Relaxed structures: Fm-3m Pt(110) on Pnma Ca3SiO(100)

6 cells of Pt(110) on 1 of Ca3SiO(100), with [1-1-1] along [001]; the film is strained by −2.4% and −2.8% in the plane and +4.9% along its normal. The learned potential PET-MAD placed the film on the substrate, for up to three pairs of terminations. DFT then relaxed up to 6 Å on each side of the interface, with the rest of the substrate held and the rest of the film rigid, and the same atoms of each slab alone.

The interface (Ca42O14Pt54Si14), relaxed in r2SCAN+rVV10:
124
Lattice="6.652 0 0 0 9.3745 0 0 0 50.4" pbc="T T F"
Ca 5.628 0.009 7.595
Ca 0.983 4.698 7.579
Ca 3.203 2.325 8.748
O 2.995 4.676 8.743
Ca 3.449 6.996 8.751
O 3.622 9.363 8.761
Si 0.02 2.321 9.007
Si 6.605 7.003 9.004
Ca 5.02 4.564 10.323
Ca 1.603 9.251 10.265
Ca 1.727 4.808 10.617
Ca 4.888 0.121 10.654
Ca 0.203 2.337 12.14
Si 3.336 2.372 12.147
Ca 6.446 7.028 12.141
Si 3.318 7.051 12.121
O 6.641 4.684 12.157
O 0.016 9.372 12.154
Ca 1.707 4.842 13.73
Ca 1.707 9.219 13.73
Ca 5.033 0.155 13.819
Ca 5.033 4.532 13.819
O 3.326 0 15.433
Ca 3.108 2.344 15.43
Si 6.649 2.344 15.449
O 3.326 4.687 15.433
Si 0.003 7.031 15.416
Ca 3.544 7.031 15.435
Ca 1.619 4.842 17.046
Ca 1.619 9.219 17.046
Ca 4.945 0.155 17.135
Ca 4.945 4.532 17.135
O 0 0 18.749
Ca 0.218 2.344 18.746
O 0 4.687 18.749
Si 3.323 7.031 18.732
Si 3.329 2.344 18.765
Ca 6.434 7.031 18.752
Ca 1.707 4.842 20.362
Ca 1.707 9.219 20.362
Ca 5.033 0.155 20.451
Ca 5.033 4.532 20.451
Si 0.003 7.031 22.048
O 3.326 0 22.065
Ca 3.108 2.344 22.062
Si 6.649 2.344 22.081
O 3.326 4.687 22.065
Ca 3.544 7.031 22.068
Ca 1.619 4.842 23.678
Ca 1.619 9.219 23.678
Ca 4.945 0.155 23.767
Ca 4.945 4.532 23.767
Ca 0.154 2.333 25.265
Si 3.361 2.31 25.349
Si 3.312 6.989 25.301
O 6.623 0.021 25.388
O 0.063 4.671 25.359
Ca 6.45 7.044 25.396
Ca 1.804 9.298 26.785
Ca 1.945 4.612 26.956
Ca 5.212 4.574 27.114
Ca 5.028 0.061 27.457
O 3.631 4.527 28.513
O 3.001 9.265 28.498
Ca 3.285 6.862 28.601
Si 6.411 7.064 28.727
Ca 3.226 2.28 28.891
Si 0.332 2.957 29.001
Pt 0.92 5.311 29.68
Pt 5.744 1.423 30.184
Ca 1.537 8.896 30.344
Pt 5.119 8.183 30.373
Ca 4.969 4.615 30.646
Pt 1.134 2.986 31.226
Pt 2.936 6.423 31.403
Pt 3.409 1.529 31.556
Pt 0.837 5.399 32.527
Pt 3.189 3.944 32.737
Pt 5.385 6.969 32.654
Pt 1.044 0.78 32.806
Pt 5.537 2.392 32.782
Pt 3.284 8.602 32.788
Pt 0.962 7.738 34.024
Pt 5.424 4.718 34.138
Pt 1 3.167 34.214
Pt 3.188 6.241 34.196
Pt 5.49 9.371 34.156
Pt 3.264 1.577 34.281
Pt 1.003 0.755 35.63
Pt 5.457 2.371 35.644
Pt 3.222 3.931 35.64
Pt 1.001 5.495 35.605
Pt 5.452 7.046 35.597
Pt 3.215 8.578 35.615
Pt 5.443 0.009 37.085
Pt 3.226 1.571 37.085
Pt 1.009 3.134 37.085
Pt 5.443 4.696 37.085
Pt 3.226 6.259 37.085
Pt 1.009 7.821 37.085
Pt 1.008 0.79 38.529
Pt 5.443 2.352 38.529
Pt 3.225 3.915 38.529
Pt 1.008 5.477 38.529
Pt 5.443 7.04 38.529
Pt 3.225 8.602 38.529
Pt 5.443 0.009 40
Pt 3.226 1.571 40
Pt 1.008 3.133 40
Pt 5.443 4.696 40
Pt 3.226 6.258 40
Pt 1.008 7.821 40
Pt 1.01 0.792 41.514
Pt 5.444 2.355 41.514
Pt 3.227 3.917 41.514
Pt 1.01 5.48 41.514
Pt 5.444 7.042 41.514
Pt 3.227 8.604 41.514
Pt 5.445 0.012 42.811
Pt 3.228 1.574 42.811
Pt 1.01 3.136 42.811
Pt 5.445 4.699 42.811
Pt 3.228 6.261 42.811
Pt 1.01 7.824 42.811

The strained slab of Fm-3m Pt(110) alone (Pt54), relaxed in r2SCAN+rVV10:
54
Lattice="6.652 0 0 0 9.3745 0 0 0 25.6" pbc="T T F"
Pt 3.193 1.553 7.133
Pt 0.976 3.115 7.133
Pt 5.411 4.678 7.133
Pt 3.193 6.24 7.133
Pt 0.976 7.803 7.133
Pt 5.411 9.365 7.133
Pt 0.976 0.772 8.416
Pt 5.41 2.334 8.416
Pt 3.193 3.897 8.416
Pt 0.976 5.459 8.416
Pt 5.41 7.022 8.416
Pt 3.193 8.584 8.416
Pt 3.192 1.553 9.932
Pt 0.975 3.116 9.932
Pt 5.41 4.678 9.932
Pt 3.192 6.24 9.932
Pt 0.975 7.803 9.932
Pt 5.41 9.365 9.932
Pt 0.975 0.772 11.351
Pt 5.41 2.334 11.351
Pt 3.192 3.897 11.351
Pt 0.975 5.459 11.351
Pt 5.41 7.022 11.351
Pt 3.192 8.584 11.351
Pt 3.192 1.553 12.804
Pt 0.975 3.115 12.804
Pt 5.409 4.678 12.804
Pt 3.192 6.24 12.804
Pt 0.975 7.803 12.804
Pt 5.409 9.365 12.804
Pt 0.974 0.771 14.249
Pt 5.409 2.334 14.249
Pt 3.192 3.896 14.249
Pt 0.974 5.459 14.249
Pt 5.409 7.021 14.249
Pt 3.192 8.583 14.249
Pt 3.192 1.552 15.72
Pt 0.974 3.115 15.72
Pt 5.409 4.677 15.72
Pt 3.192 6.24 15.72
Pt 0.974 7.802 15.72
Pt 5.409 9.364 15.72
Pt 0.976 0.774 17.233
Pt 5.41 2.336 17.233
Pt 3.193 3.899 17.233
Pt 0.976 5.461 17.233
Pt 5.41 7.024 17.233
Pt 3.193 8.586 17.233
Pt 3.194 1.555 18.531
Pt 0.976 3.118 18.531
Pt 5.411 4.68 18.531
Pt 3.194 6.243 18.531
Pt 0.976 7.805 18.531
Pt 5.411 9.367 18.531

The interface (Ca42O14Pt54Si14), relaxed in r2SCAN+rVV10:
124
Lattice="6.652 0 0 0 9.3745 0 0 0 50.4" pbc="T T F"
Ca 5.477 0.033 7.501
Ca 5.481 4.658 7.502
Ca 3.089 2.345 8.628
O 3.501 0.025 8.707
O 3.502 4.664 8.706
Ca 3.345 7.03 8.742
Si 6.562 2.344 8.943
Si 6.503 7.036 8.887
Ca 1.514 4.781 10.157
Ca 1.516 9.281 10.155
Ca 4.82 0.141 10.586
Ca 4.82 4.543 10.585
Si 3.283 7.032 12.027
Ca 6.483 7.031 12.035
O 6.646 0.004 12.061
Ca 0.231 2.344 12.063
Si 3.294 2.345 12.101
O 6.646 4.683 12.061
Ca 1.707 4.842 13.642
Ca 1.707 9.219 13.642
Ca 5.033 0.155 13.73
Ca 5.033 4.532 13.73
O 3.326 0 15.344
Ca 3.108 2.344 15.341
O 3.326 4.687 15.344
Si 0.003 7.031 15.328
Ca 3.544 7.031 15.347
Si 6.649 2.344 15.361
Ca 4.945 0.155 17.047
Ca 4.945 4.532 17.047
Ca 1.619 4.842 16.958
Ca 1.619 9.219 16.958
Si 3.323 7.031 18.644
O 0 0 18.66
Ca 0.218 2.344 18.657
Si 3.329 2.344 18.677
O 0 4.687 18.66
Ca 6.434 7.031 18.663
Ca 1.707 4.842 20.274
Ca 1.707 9.219 20.274
Ca 5.033 0.155 20.363
Ca 5.033 4.532 20.363
O 3.326 0 21.976
Ca 3.108 2.344 21.973
Si 6.649 2.344 21.993
O 3.326 4.687 21.976
Si 0.003 7.031 21.96
Ca 3.544 7.031 21.979
Ca 1.619 4.842 23.59
Ca 1.619 9.219 23.59
Ca 4.945 0.155 23.679
Ca 4.945 4.532 23.679
O 6.647 0.017 25.244
Si 3.344 2.359 25.234
O 6.646 4.71 25.244
Si 3.356 7.046 25.191
Ca 6.479 7.048 25.244
Ca 0.119 2.361 25.252
Ca 1.838 4.768 26.814
Ca 1.837 9.345 26.815
Ca 5.035 0.066 27.143
Ca 5.036 4.686 27.145
Si 0.133 2.373 28.248
Si 0.096 7.061 28.25
O 3.216 0.052 28.517
O 3.216 4.75 28.517
Ca 3.612 2.382 29.098
Ca 3.644 7.072 29.106
Ca 1.403 0.097 30.148
Ca 1.41 4.793 30.145
Pt 6.391 2.456 30.462
Pt 6.392 7.136 30.474
Pt 4.64 4.146 31.529
Pt 4.642 8.831 31.536
Pt 2.386 2.524 31.64
Pt 2.388 7.211 31.644
Pt 4.758 1.794 32.754
Pt 4.759 6.479 32.76
Pt 2.457 0.255 32.922
Pt 0.218 3.457 32.907
Pt 2.456 4.941 32.921
Pt 0.22 8.143 32.913
Pt 0.262 1.082 34.316
Pt 0.263 5.767 34.317
Pt 2.484 2.621 34.396
Pt 4.716 4.185 34.36
Pt 2.485 7.308 34.399
Pt 4.715 8.874 34.363
Pt 2.492 0.289 35.804
Pt 4.712 1.85 35.78
Pt 0.27 3.42 35.802
Pt 2.493 4.975 35.804
Pt 4.713 6.536 35.781
Pt 0.27 8.108 35.803
Pt 0.274 1.073 37.259
Pt 2.491 2.636 37.259
Pt 4.708 4.198 37.259
Pt 0.274 5.76 37.259
Pt 2.491 7.323 37.259
Pt 4.708 8.885 37.259
Pt 2.49 0.292 38.703
Pt 4.708 1.855 38.703
Pt 0.273 3.417 38.703
Pt 2.49 4.98 38.703
Pt 4.708 6.542 38.703
Pt 0.273 8.104 38.703
Pt 0.273 1.074 40.174
Pt 2.491 2.636 40.174
Pt 4.708 4.198 40.174
Pt 0.273 5.761 40.174
Pt 2.491 7.323 40.174
Pt 4.708 8.886 40.174
Pt 2.492 0.29 41.688
Pt 4.709 1.852 41.688
Pt 0.275 3.414 41.688
Pt 2.492 4.977 41.688
Pt 4.709 6.539 41.688
Pt 0.275 8.102 41.688
Pt 0.275 1.071 42.985
Pt 2.493 2.633 42.985
Pt 4.71 4.195 42.985
Pt 0.275 5.758 42.985
Pt 2.493 7.32 42.985
Pt 4.71 8.883 42.985

The interface (Ca42O14Pt54Si14), relaxed in r2SCAN+rVV10:
124
Lattice="6.652 0 0 0 9.3745 0 0 0 50.4" pbc="T T F"
Ca 1.133 4.714 7.483
Ca 1.132 9.354 7.483
Ca 3.561 7.03 8.586
Ca 3.322 2.344 8.696
O 3.124 4.708 8.673
O 3.124 9.35 8.673
Si 0.129 2.345 8.889
Si 0.075 7.033 8.926
Ca 5.101 0.086 10.193
Ca 5.102 4.599 10.193
Ca 1.805 4.823 10.534
Ca 1.804 9.234 10.534
Ca 0.161 2.344 12.024
Si 3.381 2.345 12.03
O 0.014 4.689 12.054
Si 3.365 7.034 12.061
Ca 6.421 7.03 12.058
O 0.014 9.372 12.054
Ca 1.707 4.842 13.634
Ca 1.707 9.219 13.634
Ca 5.033 0.155 13.722
Ca 5.033 4.532 13.722
O 3.326 0 15.336
Ca 3.108 2.344 15.333
O 3.326 4.687 15.336
Si 0.003 7.031 15.32
Ca 3.544 7.031 15.339
Si 6.649 2.344 15.352
Ca 1.619 4.842 16.95
Ca 1.619 9.219 16.95
Ca 4.945 0.155 17.038
Ca 4.945 4.532 17.038
Ca 0.218 2.344 18.649
Si 3.323 7.031 18.636
O 0 0 18.652
Si 3.329 2.344 18.669
O 0 4.687 18.652
Ca 6.434 7.031 18.655
Ca 1.707 4.842 20.266
Ca 1.707 9.219 20.266
Ca 5.033 0.155 20.355
Ca 5.033 4.532 20.355
O 3.326 0 21.968
Ca 3.108 2.344 21.965
Si 6.649 2.344 21.985
O 3.326 4.687 21.968
Si 0.003 7.031 21.952
Ca 3.544 7.031 21.971
Ca 1.619 4.842 23.582
Ca 1.619 9.219 23.582
Ca 4.945 0.155 23.671
Ca 4.945 4.532 23.671
Ca 0.175 2.326 25.238
Si 3.28 2.329 25.213
O 6.645 4.667 25.236
Si 3.291 7.015 25.212
O 6.643 9.355 25.237
Ca 6.542 7.014 25.25
Ca 4.842 0.023 26.851
Ca 4.846 4.612 26.851
Ca 1.654 4.691 27.092
Ca 1.65 9.309 27.1
Si 6.574 2.315 28.252
Si 6.542 6.999 28.255
O 3.441 4.628 28.522
O 3.44 9.318 28.523
Ca 3.003 2.308 29.116
Ca 3.031 6.987 29.111
Ca 5.253 4.582 30.167
Ca 5.241 9.272 30.164
Pt 0.251 2.226 30.48
Pt 0.259 6.921 30.475
Pt 2.013 5.237 31.547
Pt 2.009 0.549 31.55
Pt 4.261 2.166 31.656
Pt 4.265 6.854 31.655
Pt 1.891 2.901 32.768
Pt 1.893 7.587 32.77
Pt 6.43 1.237 32.928
Pt 4.196 4.437 32.936
Pt 6.434 5.923 32.922
Pt 4.194 9.123 32.937
Pt 6.389 3.612 34.332
Pt 6.39 8.298 34.331
Pt 1.935 0.507 34.377
Pt 4.166 2.072 34.412
Pt 1.936 5.193 34.375
Pt 4.168 6.758 34.411
Pt 6.381 1.272 35.818
Pt 1.939 2.843 35.795
Pt 4.159 4.404 35.819
Pt 6.382 5.959 35.817
Pt 1.939 7.529 35.795
Pt 4.159 9.09 35.819
Pt 1.943 0.494 37.273
Pt 4.16 2.057 37.273
Pt 6.377 3.619 37.273
Pt 1.943 5.182 37.273
Pt 4.16 6.744 37.273
Pt 6.377 8.306 37.273
Pt 6.377 1.276 38.718
Pt 1.942 2.838 38.718
Pt 4.16 4.401 38.718
Pt 6.377 5.963 38.718
Pt 1.942 7.526 38.718
Pt 4.16 9.088 38.718
Pt 1.942 0.495 40.189
Pt 4.16 2.057 40.189
Pt 6.377 3.62 40.189
Pt 1.942 5.182 40.189
Pt 4.16 6.745 40.189
Pt 6.377 8.307 40.189
Pt 6.378 1.273 41.703
Pt 1.944 2.836 41.703
Pt 4.161 4.398 41.703
Pt 6.378 5.961 41.703
Pt 1.944 7.523 41.703
Pt 4.161 9.085 41.703
Pt 1.944 0.492 43
Pt 4.162 2.054 43
Pt 6.379 3.617 43
Pt 1.944 5.179 43
Pt 4.162 6.741 43
Pt 6.379 8.304 43
